Relaxed structures: Ti3In on amorphous ZrO2

The learned potential PET-MAD made the oxide and the electrode by melting and quenching. DFT then relaxed the atoms toward forces of 0.1 eV/Å.

A periodic stack of oxide and electrode (In15O84Ti46Zr42), relaxed in r2SCAN:
187
Lattice="10.5 0 0 0 10.5 0 0 0 25.4062" pbc="T T T"
O 7.012 5.556 0.031
Zr 1.471 6.321 0.251
O 3.515 7.546 0.257
O 0.615 0.773 0.837
Zr 10.222 2.672 0.751
Zr 9.775 9.61 0.845
O 3.525 0.611 0.907
O 8.467 7.763 0.93
Zr 7.069 1.319 1.073
O 0.715 4.553 1.052
O 0.597 7.919 1.12
O 5.504 2.928 1.173
O 8.264 3.074 1.529
O 5.41 8.772 1.525
O 5.15 5.885 1.786
O 8.014 10.102 1.79
O 2.869 2.933 1.871
Zr 6.918 4.627 1.902
O 2.358 6.225 2.193
Zr 2.039 0.485 2.334
Zr 7.238 8.215 2.397
O 2.779 9.096 2.475
Zr 4.133 7.468 2.682
O 0.254 2.617 2.835
O 7.788 6.139 2.831
O 0.273 9.805 2.909
O 6.098 1.16 2.978
Zr 1.544 4.372 3
Zr 4.556 2.681 3.179
Zr 1.192 7.88 3.203
O 6.008 4.035 3.66
O 0.249 6.066 3.692
O 5.794 7.721 3.895
O 3.076 1.197 3.959
O 8.651 8.227 3.974
O 8.672 0.883 4.084
O 3.274 4.166 4.121
O 2.942 7.368 4.425
Zr 8.922 6.182 4.547
O 8.564 4.208 4.582
Zr 9.753 2.554 4.699
Zr 6.749 0.826 4.914
O 0.865 3.837 5.006
Zr 9.642 9.774 4.992
O 0.922 8.683 5.091
O 5.211 2.19 5.254
O 5.171 9.964 5.291
O 0.263 1.006 5.7
Zr 6.524 4.043 5.783
O 7.098 6.133 5.811
Zr 3.678 0.699 5.879
Zr 6.146 8.124 5.898
O 7.803 2.322 6.012
Zr 2.571 4.176 6.048
O 7.692 9.742 5.982
Zr 2.385 7.931 6.39
O 4.619 4.492 6.568
O 4.427 7.558 6.722
O 2.986 2.374 6.816
O 2.299 5.929 7.017
O 2.483 9.982 7.081
Ti 0.48 0.293 7.471
In 10.055 7.639 7.506
Ti 7.823 6.079 7.718
Ti 7.886 2.114 7.939
Ti 8.304 9.785 7.927
Ti 4.463 5.901 7.981
Ti 4.519 2.961 8.055
In 5.589 0.39 8.516
Ti 1.5 5.841 8.866
In 6.231 8.033 9.001
Ti 9.492 3.861 9.245
Ti 2.802 10.235 9.174
In 1.729 2.588 9.271
Ti 6.622 4.289 9.37
Ti 9.855 0.917 9.814
Ti 9.188 6.422 10.007
Ti 0.719 8.632 10.044
Ti 3.679 4.557 10.311
Ti 3.327 7.276 10.303
Ti 7.14 1.79 10.558
Ti 4.142 1.742 10.771
In 7.857 9.49 10.991
Ti 4.783 9.605 11.076
Ti 5.912 6.473 11.233
Ti 8.382 4.186 11.702
Ti 0.933 6.414 11.731
Ti 1.625 0.786 11.765
Ti 0.857 3.72 11.819
In 5.668 3.696 12.223
Ti 9.348 1.565 12.298
In 8.541 7.055 12.508
Ti 10.221 9.463 12.545
Ti 2.383 8.586 12.581
Ti 3.606 5.999 12.841
Ti 6.52 0.736 13.054
Ti 3.092 3.061 13.374
In 5.383 8.242 13.601
In 3.817 0.291 13.682
Ti 0.517 2.346 14.143
Ti 9.435 4.943 14.059
Ti 6.596 5.654 14.099
Ti 7.801 2.936 14.219
Ti 1.512 4.889 14.511
In 0.29 7.471 14.552
Ti 7.937 8.298 14.835
Ti 1.312 10.23 14.814
In 8.901 0.387 15.105
Ti 3.05 7.86 15.25
In 5.309 2.444 15.403
In 4.041 5.029 15.65
Ti 5.814 10.171 15.841
Ti 2.503 2.301 15.978
In 9.911 3.588 16.442
Ti 7.125 4.524 16.446
Ti 5.956 7.22 16.505
Ti 8.738 6.577 16.793
Ti 0.069 8.825 17.027
In 2.935 10.002 17.226
Ti 0.322 0.995 17.286
Ti 7.564 1.762 17.262
Ti 7.83 9.167 17.384
O 6.85 3.623 18.149
O 5.294 6.664 18.263
O 8.973 5.966 18.722
O 0.398 8.192 18.838
O 2.381 6.054 18.888
O 5.651 1.112 19.134
O 0.538 1.399 19.202
O 8.244 1.838 19.229
Zr 7.071 6.823 19.289
O 7.29 8.904 19.258
O 3.435 2.408 19.414
Zr 0.477 6.21 19.41
Zr 8.722 3.759 19.488
O 0.282 4.128 19.476
Zr 3.768 7.238 19.55
Zr 5.371 3.196 19.568
Zr 0.784 9.931 19.872
Zr 3.929 0.349 19.971
Zr 7.341 0.291 20.174
Zr 1.624 2.765 20.207
O 7.152 4.873 20.366
O 2.932 8.981 20.448
O 9.315 10.107 20.469
O 5.557 7.295 20.674
O 4.579 4.406 20.965
O 6.318 2.456 21.228
O 2.184 0.938 21.251
O 0.115 6.344 21.32
O 3.139 6.559 21.43
O 5.533 10.191 21.425
O 9.232 3.396 21.612
O 0.684 8.995 21.84
O 1.662 3.864 21.981
Zr 6.524 4.39 22.318
O 7.759 0.505 22.386
O 7.877 8.068 22.431
Zr 5.839 8.201 22.382
Zr 2.275 8.022 22.547
Zr 9.314 9.537 22.458
Zr 3.36 4.84 22.641
Zr 10.247 5.044 22.821
O 10.37 0.792 22.976
Zr 5.716 1.349 22.981
O 8.191 5.461 22.953
O 5.308 5.887 23.075
Zr 8.894 2.152 23.241
O 4.092 8.675 23.207
O 4.598 3.172 23.283
Zr 1.854 0.763 23.389
O 1.91 6.257 23.571
O 7.045 2.853 23.68
O 3.905 0.827 23.795
O 9.995 3.489 24.249
O 2.023 9.48 24.213
Zr 8.221 7.057 24.448
O 9.433 8.935 24.374
O 10.109 6.233 24.495
O 6.161 7.923 24.463
O 1.878 2.365 24.595
O 6.047 0.448 24.936
O 3.525 4.794 24.919
Zr 5.046 6.24 25.179
Zr 4.26 9.522 25.23
O 8.827 1.234 25.262
Zr 3.698 2.65 25.306

A periodic stack of oxide and electrode (In15O84Ti46Zr42), relaxed in r2SCAN:
187
Lattice="10.5 0 0 0 10.5 0 0 0 25.5737" pbc="T T T"
O 8.402 7.41 0.038
Zr 6.98 5.757 0.161
Zr 1.878 3.46 0.341
O 8.055 9.966 0.251
Zr 9.244 3.322 0.706
O 2.544 1.564 0.784
O 5.16 1.648 0.967
O 0.336 4.871 1.172
O 3.014 7.029 1.251
Zr 2.002 8.903 1.493
O 7.838 2.029 1.64
O 0.25 2.391 1.621
Zr 9.043 8.838 1.594
O 0.093 7.352 1.66
O 8.213 4.852 1.786
O 0.356 10 1.753
O 3.221 3.878 1.923
O 5.719 5.481 2.032
O 3.534 10.216 2.226
Zr 3.835 1.894 2.503
Zr 3.779 5.771 2.698
O 7.859 7.796 2.811
Zr 10.453 5.856 3.021
Zr 0.129 1.011 3.097
O 8.673 10.245 3.099
O 5.599 2.89 3.317
O 6.005 10.262 3.445
Zr 7.042 4.813 3.471
O 2.164 8.561 3.548
Zr 7.316 1.427 3.598
O 1.913 1.637 3.71
O 1.766 5.549 3.698
O 4.603 7.396 3.731
O 9.252 2.192 3.951
Zr 4.128 9.378 4.007
O 9.07 5.01 4.296
O 10.211 7.453 4.361
Zr 7.312 8.958 4.377
O 4.146 4.89 4.614
O 4.136 1.284 4.668
O 6.926 6.339 4.88
O 7.191 3.211 4.979
O 0.446 10.441 5.25
O 7.82 0.354 5.383
Zr 5.023 3.073 5.411
Zr 1.361 8.161 5.407
O 0.643 3.502 5.547
Zr 2.089 4.884 5.729
O 5.495 8.72 5.671
Zr 2.238 1.159 5.765
Zr 9.213 3.124 5.779
Zr 5.031 6.603 5.813
O 2.934 6.932 5.83
O 2.983 9.695 5.789
Zr 8.924 6.491 5.878
O 8.382 8.439 6.062
O 3.054 3.11 6.319
O 0.507 6.191 6.35
Zr 9.419 10.171 6.645
O 5.51 4.739 6.68
O 8.657 4.725 6.92
O 9.554 1.704 7.184
Ti 4.407 9.445 7.245
O 0.374 8.589 7.314
In 5.38 1.43 7.867
Ti 0.582 6.806 8.231
Ti 2.905 2.993 8.355
Ti 5.526 4.251 8.472
Ti 8.146 4.944 8.708
Ti 0.174 1.671 8.794
In 6.379 7.452 8.831
In 3.076 5.668 8.896
Ti 2.972 0.447 9.115
Ti 0.668 9.389 9.204
Ti 3.385 8.331 9.536
In 7.48 2.09 9.57
In 8.4 9.634 9.82
In 0.474 4.455 10.031
Ti 5.491 10.081 10.008
Ti 9.072 6.755 10.458
Ti 4.68 2.402 10.703
Ti 2.013 2.148 10.919
Ti 1.349 7.201 10.913
In 6.094 5.462 11.108
Ti 8.491 3.82 11.375
Ti 9.737 1.148 11.49
Ti 2.015 9.862 11.594
Ti 3.123 4.709 11.691
Ti 7.065 8.283 12.039
Ti 6.93 0.796 12.071
In 4.083 7.689 12.248
Ti 10.068 8.73 12.305
Ti 4.447 0.132 12.499
Ti 0.474 3.316 12.789
Ti 10.436 6.014 12.871
Ti 6.002 3.305 13.086
Ti 3.157 2.445 13.359
Ti 7.877 5.46 13.462
Ti 0.715 0.715 13.595
Ti 8.596 2.554 13.765
Ti 5.085 5.649 14.017
Ti 1.731 8.045 13.991
In 8.368 10.151 14.109
In 2.224 4.987 14.492
Ti 5.737 8.749 14.475
Ti 5.918 1.118 14.726
Ti 8.908 7.514 14.862
Ti 3.081 10.457 14.9
Ti 1.2 2.21 15.487
In 9.783 4.536 15.524
Ti 6.796 3.926 15.588
Ti 4.201 3.165 15.77
Ti 0.06 9.671 15.903
Ti 3.72 6.911 16.138
In 6.589 6.776 16.347
In 8.86 1.595 16.547
In 0.733 6.791 16.522
Ti 4.774 9.462 16.862
Ti 7.598 9.51 16.864
Ti 2.18 9.136 17.272
In 2.987 1.31 17.545
Ti 2.233 4.422 17.505
Ti 6.099 1.808 17.576
Ti 5.068 4.755 17.692
O 6.045 10.44 18.029
O 7.936 8.764 18.588
Zr 9.957 8.652 18.884
O 5.883 3.253 18.953
O 1.343 3.82 19.022
Zr 3.089 6.888 19.112
O 3.763 4.875 19.174
O 1.71 8.602 19.239
O 8.829 4.038 19.353
Zr 6.108 8.966 19.634
Zr 3.893 3.037 20.013
Zr 0.021 4.853 20.06
O 9.803 6.894 20.076
O 9.858 10.199 20.101
Zr 2.581 10.232 20.214
O 4.643 7.452 20.309
Zr 7.313 3.649 20.542
O 4.503 10.123 20.615
O 2.375 1.733 20.654
O 1.825 6.091 20.698
O 7.133 7.506 20.809
O 7.028 10.407 20.831
O 5.33 2.324 21.408
Zr 8.888 0.269 21.736
O 6.027 4.809 21.659
O 8.155 2.316 21.757
O 8.779 4.889 21.778
O 3.232 3.811 21.851
Zr 8.77 6.95 21.889
O 0.683 3.938 22.03
Zr 5.556 6.85 22.042
O 1.488 10.117 21.953
Zr 5.562 0.365 22.31
Zr 1.873 1.979 22.562
Zr 2.104 5.504 22.567
O 9.378 8.861 22.56
O 10.362 1.493 22.698
O 5.423 8.723 22.889
O 2.574 7.586 22.998
O 3.479 0.695 23.1
Zr 9.399 3.377 23.136
O 0.114 6.614 23.1
Zr 4.934 3.643 23.18
Zr 0.887 8.648 23.166
O 4.181 5.767 23.286
O 7.266 6.881 23.326
O 7.396 0.015 23.353
O 5.563 1.81 23.96
O 3.041 3.022 24.217
Zr 6.98 8.718 24.434
O 8.329 2.414 24.663
O 0.325 3.187 24.663
O 6.084 4.406 24.69
O 8.931 4.957 24.799
O 1.955 5.65 24.798
Zr 3.59 7.24 24.824
Zr 3.912 0.687 25.106
O 0.641 8.386 25.112
O 5.595 10.03 25.182
Zr 10.451 6.359 25.282
O 5.574 7.255 25.339
O 3.067 9.219 25.265
Zr 6.936 1.177 25.489

A periodic stack of oxide and electrode (In15O84Ti46Zr42), relaxed in r2SCAN:
187
Lattice="10.5 0 0 0 10.5 0 0 0 25.5324" pbc="T T T"
Zr 4.285 0.711 0.097
Zr 7.17 9.476 0.14
O 2.618 2.194 0.176
O 5.166 5.438 0.24
Zr 7.314 2.262 0.333
O 9.186 3.286 0.298
Zr 3.449 4.208 0.353
O 1.187 8.285 0.486
O 5.155 2.585 0.605
O 0.525 0.789 0.748
O 8.388 0.597 0.856
O 9.124 8.777 0.866
O 2.436 5.807 1.179
O 7.492 6.031 1.21
O 3.047 10.279 1.305
O 5.917 0.261 1.355
O 10.226 5.877 1.643
O 0.926 3.359 1.762
Zr 5.505 6.678 1.785
O 4.102 8.102 1.935
O 6.741 8.362 2.008
Zr 2.093 1.601 2.217
O 7.262 3.147 2.175
Zr 9.336 3.849 2.32
Zr 2.018 8.553 2.349
O 3.495 3.725 2.417
Zr 9.64 10.47 2.411
Zr 8.707 7.198 2.463
Zr 4.962 9.684 2.91
O 4.098 1.181 3.026
Zr 5.36 2.714 3.002
Zr 1.827 4.946 3.024
O 1.187 10.434 3.06
O 9.674 1.94 3.156
O 10.286 8.418 3.154
O 8.385 5.298 3.41
O 5.475 6.127 3.64
O 1.969 6.918 3.604
O 3.266 9.369 3.962
O 8.52 10.054 4.02
O 0.056 4.329 4.101
O 1.899 2.154 4.286
O 6.544 1.595 4.385
O 8.184 7.358 4.655
O 5.876 9.061 4.676
O 4.952 3.536 4.774
O 2.502 4.892 5
Zr 10.436 2.371 5.123
Zr 2.21 0.094 5.17
Zr 8.977 5.393 5.31
Zr 6.062 6.976 5.342
Zr 9.868 8.755 5.316
O 0.143 0.413 5.513
Zr 7.165 10.382 5.506
O 8.68 3.313 5.672
Zr 2.091 6.792 5.731
O 1.431 8.754 5.763
O 10.448 6.681 5.862
Zr 6.584 3.054 5.954
O 6.979 5.243 6.046
O 4.107 7.243 6.03
Zr 3.165 3.222 6.085
O 3.428 1.198 6.272
O 8.508 9.376 6.57
O 1.099 2.981 6.713
O 6.928 1.304 6.931
O 4.983 3.394 7.338
Ti 4.333 7.324 7.934
Ti 5.654 4.877 8.527
Ti 1.292 2.863 8.607
In 2.407 5.478 8.745
In 7.928 1.446 8.847
Ti 4.202 2.34 8.86
In 6.878 7.747 8.905
In 0.555 0.002 8.984
In 3.343 9.827 9.061
In 8.712 4.395 9.392
Ti 1.466 7.966 10.082
In 8.821 9.381 10.339
In 5.669 10.439 10.534
Ti 4.311 7.307 10.591
Ti 9.87 1.921 10.71
Ti 6.381 3.03 10.696
Ti 4.068 4.379 10.773
Ti 2.133 1.379 11.014
Ti 0.7 4.327 10.983
Ti 6.728 5.738 11.07
In 9.686 6.723 11.667
Ti 3.124 9.207 12.048
Ti 6.965 8.294 12.245
Ti 2.163 6.546 12.344
Ti 7.779 0.932 12.407
Ti 0.419 9.828 12.367
Ti 4.669 1.768 12.487
Ti 8.473 3.803 12.452
In 2.536 3.541 12.958
Ti 5.624 4.213 13.092
Ti 4.767 6.89 13.136
Ti 0.022 1.974 13.193
Ti 5.428 9.907 13.705
Ti 7.885 6.138 13.779
Ti 2.329 0.561 13.921
Ti 0.292 5.056 14.028
In 10.326 7.981 14.644
Ti 2.633 8.226 14.588
Ti 8.004 9.669 14.61
Ti 6.527 1.782 14.786
Ti 3.322 5.397 14.951
Ti 6.281 7.668 15.186
Ti 4.164 2.72 15.282
In 8.951 3.147 15.268
Ti 1.475 2.928 15.493
Ti 0.128 0.358 15.619
Ti 6.005 4.755 15.644
Ti 3.963 10.237 16.046
In 9.008 5.768 16.446
Ti 1.374 6.338 16.622
Ti 3.943 7.411 16.745
Ti 9.035 8.594 17.182
Ti 1.701 9.084 17.167
In 8.289 0.938 17.256
Ti 6.397 9.43 17.328
Ti 5.189 1.532 17.433
Ti 3.214 4.289 17.38
Ti 2.118 1.372 17.635
Ti 7.153 3.41 17.666
Ti 0.23 3.631 17.685
In 6.632 6.522 17.784
O 1.346 5.167 18.293
O 1.827 10.134 18.924
O 0.661 2.3 19.013
O 4.238 1.335 19.125
O 9.806 8.681 19.05
Zr 3.945 9.682 19.142
O 3.854 4.494 19.22
O 6.05 9.429 19.244
Zr 10.38 0.155 19.384
O 6.897 3.83 19.442
Zr 10.347 6.6 19.421
Zr 2.683 6.156 19.753
O 9.531 4.636 19.915
O 4.131 7.662 19.933
Zr 4.983 3.069 19.983
Zr 7.792 8.596 19.976
O 6.657 6.495 20.088
Zr 0.151 3.123 20.916
Zr 7.743 4.903 20.948
O 1.335 7.523 20.862
O 8.755 10.294 20.899
O 1.397 4.724 21.02
O 0.679 1.041 21.124
O 8.976 7.071 21.175
O 3.509 10.163 21.367
O 3.615 2.697 21.616
O 3.733 5.689 21.642
Zr 5.27 6.929 21.556
O 6.002 3.92 21.679
O 6.251 1.144 21.824
O 8.805 2.858 21.788
O 6.638 8.651 21.921
Zr 2.392 1.12 22.227
Zr 8.286 0.963 22.49
Zr 2.023 8.193 22.593
O 7.04 6.027 22.7
Zr 5.182 9.926 22.722
Zr 2.43 4.589 22.803
O 4.109 8.136 22.772
O 1.214 2.832 22.9
Zr 5.468 2.7 23.145
Zr 8.537 7.637 23.098
O 1.661 10.078 23.528
O 4.082 1.091 23.593
O 2.044 6.478 23.643
O 0.063 8.055 23.644
O 8.52 9.627 23.813
O 9.88 1.229 23.943
O 4.006 3.952 23.915
O 6.787 1.072 24.224
O 6.922 3.635 24.308
O 9.216 6.025 24.378
O 7.064 7.655 24.659
O 5.223 9.567 24.728
O 1.427 4.439 24.811
Zr 7.189 5.584 24.819
Zr 10.431 9.833 24.795
Zr 0.489 2.573 25.086
Zr 0.641 6.419 25.289

A periodic stack of oxide and electrode (In15O84Ti46Zr42), relaxed in r2SCAN:
187
Lattice="10.5 0 0 0 10.5 0 0 0 24.7148" pbc="T T T"
O 5.837 3.845 0.039
O 7.875 0.058 0.085
O 2.142 5.703 0.098
Zr 7.546 5.231 0.154
Zr 6.752 1.859 0.293
O 8.41 3.123 0.278
Zr 4.276 5.595 0.443
O 10.295 1.283 0.899
O 8.289 7.23 0.864
O 10.159 9.091 1.149
O 0.325 3.768 1.182
O 3.886 7.49 1.298
O 2.448 9.892 1.572
O 5.22 1.344 1.658
O 3.421 4.192 1.828
O 0.313 6.7 1.821
O 6.18 9.07 1.753
O 5.806 5.798 1.909
O 8.261 4.81 2.142
Zr 1.494 5.09 2.106
Zr 0.755 0.037 2.316
O 7.595 1.748 2.272
Zr 9.248 2.947 2.371
Zr 9.134 7.87 2.739
Zr 5.266 7.644 2.776
Zr 3.992 2.452 2.87
O 2.203 1.497 3.04
Zr 6.547 0.165 3.075
O 8.384 9.712 3.177
O 7.29 7.251 3.499
Zr 6.936 5.184 3.638
O 10.14 1.378 3.682
O 0.253 3.991 3.666
O 0.315 9.128 3.815
O 5.455 3.747 3.927
O 2.397 6.019 3.859
O 4.961 1.188 4.31
O 8.066 3.564 4.392
O 9.901 6.701 4.4
O 5.414 9.085 4.401
O 5.202 6.386 4.539
O 3.042 3.333 4.603
Zr 1.248 2.333 4.763
Zr 1.299 7.507 4.808
O 7.403 0.827 4.906
Zr 9.26 10.413 5.08
Zr 3.814 5.042 5.204
Zr 6.412 2.493 5.403
Zr 9.634 4.76 5.36
O 2.556 8.957 5.623
O 7.77 5.928 5.7
O 8.295 8.696 5.694
Zr 6.473 7.713 5.822
Zr 4.303 10.226 5.838
O 2.48 1.1 6.325
O 0.795 3.828 6.263
Ti 9.509 7.379 6.538
O 5.343 4.368 6.602
O 2.794 6.051 6.649
Ti 1.285 10.062 6.763
O 5.193 1.516 6.973
O 4.609 7.967 7.054
Ti 0.774 2.164 7.428
Ti 7.096 5.176 7.424
Ti 1.045 5.431 7.587
Ti 2.571 7.923 7.562
In 8.437 2.601 7.729
Ti 4.581 6.153 8.036
Ti 3.486 0.998 8.186
Ti 5.374 3.183 8.254
Ti 9.52 10.35 8.289
Ti 6.351 0.557 8.405
In 7.526 8.053 8.738
Ti 4.718 8.981 8.846
Ti 0.156 7.7 9.072
In 2.702 3.377 9.152
Ti 9.226 5.01 9.322
Ti 1.532 10.085 9.579
Ti 10.482 2.234 9.923
Ti 6.519 5.213 9.948
Ti 2.693 7.583 10.288
Ti 7.525 2.456 10.47
Ti 1.119 5.143 10.512
Ti 4.957 1.877 10.648
Ti 9.67 9.665 10.829
In 3.98 4.978 11.148
Ti 6.829 10.048 11.107
In 8.243 7.049 11.25
Ti 5.389 7.504 11.425
Ti 3.9 9.83 11.454
Ti 2.167 2.158 11.799
Ti 9.581 4.077 11.926
Ti 0.433 7.342 12.047
In 9.185 1.267 12.471
Ti 6.666 4.301 12.529
Ti 1.133 9.856 12.912
Ti 6.115 1.631 13.06
Ti 2.998 7.373 13.155
Ti 8.852 9.095 13.288
Ti 1.383 4.994 13.377
Ti 3.921 3.67 13.617
Ti 3.342 0.907 13.894
In 8.791 6.121 13.851
In 5.566 9.245 13.87
In 5.356 6.117 14.293
In 0.756 2.144 14.443
Ti 8.595 3.327 14.379
Ti 0.505 7.659 14.749
In 7.646 0.569 15.349
Ti 6.159 3.113 15.299
In 2.775 9.094 15.61
Ti 2.707 5.904 15.683
In 10.467 4.947 15.962
In 8.161 8.22 16.034
Ti 10.351 10.21 15.973
In 3.079 2.855 16.123
Ti 4.855 0.567 16.329
Ti 7.406 5.424 16.349
Ti 5.11 7.688 16.654
Ti 4.872 4.843 16.803
Ti 9.151 2.452 16.951
O 0.358 9.934 17.806
O 5.383 0.263 18.184
O 0.061 2.629 18.206
O 7.816 5.554 18.273
O 2.743 1.032 18.406
O 7.793 2.074 18.385
Zr 7.402 0.095 18.492
O 5.001 8.112 18.551
Zr 0.424 8.025 18.735
O 4.906 4.33 18.767
O 10.461 6.143 18.789
Zr 6.976 3.816 18.901
O 2.401 4.709 19.106
Zr 6.942 7.149 19.056
O 2.393 8.101 19.126
Zr 0.72 0.893 19.229
Zr 3.78 6.31 19.216
O 8.186 8.785 19.188
Zr 3.732 9.901 19.267
Zr 3.486 2.847 19.366
Zr 0.418 4.319 19.413
O 9.311 0.651 19.915
O 8.773 3.928 20.15
O 1.565 2.47 20.342
O 5.554 6.32 20.397
O 6.881 0.139 20.63
O 4.151 1.096 20.607
O 1.886 10.305 20.593
O 6.379 2.988 20.71
O 0.04 8.527 20.696
O 8.185 6.882 20.939
O 4.334 8.94 21.107
Zr 8.175 1.868 21.245
O 3.04 6.645 21.165
O 3.648 3.605 21.31
O 0.493 4.869 21.341
Zr 8.568 9.044 21.27
Zr 8.942 5.215 21.823
Zr 2.034 8.564 21.833
Zr 5.265 0.126 22.176
Zr 2.495 1.722 22.17
Zr 5.1 7.185 22.227
O 8.951 0.225 22.36
O 6.63 8.715 22.378
O 9.283 3.042 22.467
Zr 5.414 3.523 22.471
Zr 2.172 5.333 22.577
O 7.144 4.832 22.736
O 0.915 6.911 22.718
O 6.741 1.726 22.894
O 3.09 10.286 22.852
O 4.297 5.253 23.101
O 0.75 1.178 23.217
O 4.322 1.908 23.165
O 1.79 3.438 23.283
O 3.464 7.706 23.342
O 9.047 8.431 23.428
O 1.181 9.025 23.846
O 9.445 5.482 23.898
Zr 10.481 2.9 24.063
Zr 9.946 10.303 24.084
O 6.029 6.815 24.184
O 5.258 9.843 24.155
Zr 10.493 7.271 24.532
Zr 7.098 8.692 24.49
Zr 3.349 9.247 24.671

A periodic stack of oxide and electrode (In15O84Ti46Zr42), relaxed in r2SCAN:
187
Lattice="10.5 0 0 0 10.5 0 0 0 24.8096" pbc="T T T"
Zr 4.836 0.647 0
O 10.417 8.342 0.12
Zr 9.588 10.306 0.133
Zr 1.869 7.742 0.152
Zr 1.915 2.346 0.328
Zr 9.522 6.263 0.381
Zr 7.604 2.898 0.554
O 3.195 3.941 0.694
O 0.764 0.653 0.994
O 3.537 6.463 1.039
O 0.936 6.143 1.111
O 8.518 4.696 1.243
O 6.048 6.959 1.221
O 5.702 9.512 1.166
O 3.322 1.198 1.411
O 2.832 8.956 1.425
O 5.89 4.185 1.481
O 6.1 1.513 1.686
O 0.87 3.407 1.751
O 8.581 9.816 1.816
O 8.726 7.085 2.079
Zr 2.291 5.068 2.224
O 8.504 2.181 2.289
Zr 4.452 7.873 2.376
Zr 1.969 0.03 2.622
Zr 7.116 5.769 2.565
Zr 6.972 10.436 2.814
Zr 5.482 2.848 3.143
Zr 10.012 2.91 3.33
O 0.646 9.124 3.318
O 3.886 4.19 3.538
O 2.877 6.788 3.542
O 5.446 6.601 3.647
Zr 9.419 8.142 3.646
O 5.572 9.237 3.751
O 1.079 1.542 3.875
O 3.965 1.588 3.9
O 6.765 4.175 3.914
O 1.384 4.424 4.01
O 3.066 9.568 4.064
O 6.418 1.307 4.37
O 7.866 6.676 4.39
O 8.052 9.356 4.438
O 9.423 4.415 4.54
Zr 2.601 2.867 4.711
O 0.179 7.064 4.9
O 9.201 1.708 5.021
Zr 1.997 8.111 5.113
Zr 4.11 5.748 5.154
Zr 4.444 0.023 5.25
Zr 6.454 7.96 5.359
O 4.277 7.882 5.648
Zr 7.757 4.884 5.683
Zr 0.392 5.19 5.902
O 2.643 1.172 6.096
O 5.951 5.874 6.067
Zr 0.272 1.138 6.199
Zr 7.606 1.161 6.193
O 1.067 3.143 6.19
O 3.814 3.707 6.186
O 2.311 6.082 6.184
O 0.953 9.636 6.182
O 6.273 9.977 6.33
O 6.908 3.135 6.589
O 9.129 10.483 7.164
Ti 2.534 10.229 7.507
Ti 2.502 2.612 7.632
Ti 5.146 3.446 7.633
Ti 4.079 8.161 7.595
In 8.815 6.724 7.698
Ti 10.477 9.074 7.851
Ti 5.92 6.185 8.018
Ti 2.847 6.005 8.144
Ti 5.889 9.762 8.235
Ti 7.868 3.537 8.375
Ti 8.916 0.846 8.955
In 0.151 3.207 9.034
Ti 4.023 1.405 9.336
Ti 1.125 0.519 9.45
Ti 0.423 6.036 9.581
Ti 2.118 8.542 9.765
Ti 6.546 1.586 9.937
Ti 3.056 3.908 10.119
Ti 5.831 4.235 10.163
In 7.947 6.052 10.31
In 4.654 7.162 10.334
Ti 9.997 8.414 10.632
In 7.264 9.435 10.89
Ti 8.541 3.289 11.037
Ti 4.33 10.031 11.204
In 9.801 0.7 11.804
Ti 2.108 1.518 11.801
In 0.837 4.115 11.798
Ti 1.861 6.769 11.767
Ti 4.708 2.269 11.947
Ti 9.622 6.158 12.549
Ti 1.387 9.287 12.509
In 4.33 5.183 12.567
Ti 6.792 7.205 12.742
Ti 7.085 4.346 13.037
Ti 3.914 8.124 13.14
In 7.349 1.553 13.185
Ti 8.955 8.8 13.405
Ti 5.987 9.755 13.567
Ti 3.466 0.417 13.779
Ti 9.621 3.219 13.845
Ti 2.193 3.148 14.191
Ti 0.76 0.917 14.378
Ti 8.264 5.948 14.737
In 4.857 2.869 14.967
In 0.472 5.375 15.088
Ti 5.788 5.751 15.195
In 3.056 6.331 15.176
Ti 8.812 0.317 15.425
Ti 7.27 8.297 15.457
In 1.757 9.078 15.48
In 7.568 3.393 15.978
In 4.582 9.018 15.987
Ti 6.341 0.746 16.389
Ti 0.303 2.67 16.371
Ti 9.809 7.958 16.372
Ti 2.742 1.428 16.454
Ti 2.977 4.114 17.002
Ti 7.97 6.094 17.388
Ti 0.169 10.499 17.718
Ti 8.124 9.587 17.791
O 9.887 6.517 17.949
O 2.169 0.636 18.136
O 6.795 0.543 18.33
O 10.411 2.015 18.339
O 1.58 4.41 18.451
O 4.276 4.584 18.487
O 2.544 7.316 18.494
O 8.4 4.126 18.705
O 6.641 6.532 18.735
Zr 2.88 9.216 18.73
Zr 8.339 1.901 18.805
Zr 6.263 4.44 19.015
O 4.882 9.345 19.169
Zr 1.759 2.428 19.282
Zr 10.148 4.916 19.334
Zr 9.98 7.923 19.518
O 0.847 9.495 19.493
Zr 3.001 5.781 19.616
O 8.098 8.742 19.611
Zr 5.389 0.778 19.97
O 3.591 1.769 19.965
O 6.555 2.541 19.987
Zr 6.132 7.965 20.087
O 1.106 6.216 20.52
O 9.031 6.138 20.555
O 4.332 6.962 20.744
O 0.119 3.569 20.787
O 8.822 1.034 20.853
O 3.002 9.293 20.936
O 2.645 4.101 20.968
O 6.446 4.968 21.071
O 6.392 9.952 21.087
O 1.377 1.341 21.264
O 9.992 8.59 21.514
Zr 1.139 9.84 21.637
Zr 8.288 9.702 21.79
O 5.081 1.571 21.881
O 7.102 7.707 21.898
Zr 3.218 2.372 22.012
Zr 6.294 3.187 22.237
O 8.346 3.456 22.207
Zr 9.904 2.203 22.292
Zr 1.221 5.091 22.274
Zr 7.996 5.785 22.287
Zr 3.746 8.04 22.451
O 10.178 0.174 22.928
O 4.389 3.867 22.998
O 9.976 5.487 23.245
O 2.415 6.435 23.236
O 1.269 3.167 23.267
O 2.069 8.949 23.291
O 4.86 9.423 23.531
O 5.08 6.842 23.561
O 3.153 1.295 23.742
O 6.767 4.548 23.83
O 7.838 9.699 23.8
O 6.24 1.952 24.082
O 7.999 6.925 24.078
O 9.111 1.93 24.374
Zr 6.425 8.217 24.355
Zr 4.829 5.066 24.625
